Relaxed surfaces of CaLaPt2 (Amm2)

Miller indices refer to the conventional cell with roughly a = 4.5 Å, b = 4.0 Å, c = 10.9 Å. A slab's termination, or an adsorbate's site, needn't be the most stable one. Unless it was free, the lattice is the bulk crystal's, which may come from another functional.

A (001) slab (3 Ca, 3 La and 6 Pt atoms), relaxed in r2SCAN with the first 4 atoms held:
12
Lattice="3.9891 0 0 0 4.4282 0 0 0 29.5703" pbc="T T F"
La 1.995 2.214 13.262
Pt 0 0 13.906
Pt 0 2.214 15.72
Ca 1.995 0 16.309
La 0 2.214 7.924
Pt 1.995 0 8.421
Pt 1.995 2.214 10.265
Ca 0 0 10.862
La 0 2.214 18.72
Pt 1.995 0 19.349
Pt 1.995 2.214 21.077
Ca 0 0 21.75

A (111) slab (5 Ca, 5 La and 10 Pt atoms), relaxed in r2SCAN with the first 6 atoms held:
20
Lattice="5.7955 0 0 -1.3728 5.7997 0 0 0 28.0318" pbc="T T F"
Pt 2.851 0.675 11.633
Pt 3.182 5.187 13.539
Ca 4.421 2.418 13.694
La 1.56 0.051 14.323
Pt 1.478 3.094 14.492
Pt 3.182 1.806 16.399
Ca -0.023 3.399 7.981
Pt 0.118 0.398 8.081
La 2.893 0.976 8.656
Pt 2.803 4.049 8.793
Pt 4.563 2.74 10.631
Ca 4.411 5.774 10.883
La 1.557 3.414 11.429
Ca 3.054 4.852 16.569
La 0.207 2.495 17.173
Pt 0.117 5.533 17.412
Pt 1.917 4.292 19.294
Ca 3.107 1.526 19.395
Pt 0.161 2.2 20.005
La 4.593 4.99 19.97

A (110) slab (7 Ca, 7 La and 14 Pt atoms), relaxed in r2SCAN:
28
Lattice="5.96 0 0 0 10.883 0 0 0 24.5314" pbc="T T F"
Ca 5.852 10.855 7.838
La 2.959 2.352 7.954
Pt 5.924 2.951 8.016
Pt 2.854 10.434 8.125
Pt 1.673 4.872 9.292
Ca 4.685 5.478 9.285
La 1.74 7.81 9.306
Pt 4.626 8.485 9.346
Pt 0.392 10.267 10.694
La 0.342 2.386 10.777
Pt 3.325 3.056 10.763
Ca 3.348 10.877 10.892
Pt 4.935 4.847 12.266
Ca 1.955 5.437 12.266
La 4.935 7.836 12.266
Pt 1.955 8.458 12.266
Ca 0.562 10.877 13.639
La 3.568 2.386 13.754
Pt 0.585 3.056 13.769
Pt 3.518 10.267 13.838
Pt 2.237 4.872 15.24
Ca 5.185 5.478 15.246
La 2.171 7.81 15.226
Pt 5.245 8.485 15.185
Pt 1.056 10.434 16.406
Pt 3.946 2.951 16.515
La 0.951 2.352 16.578
Ca 4.018 10.855 16.693
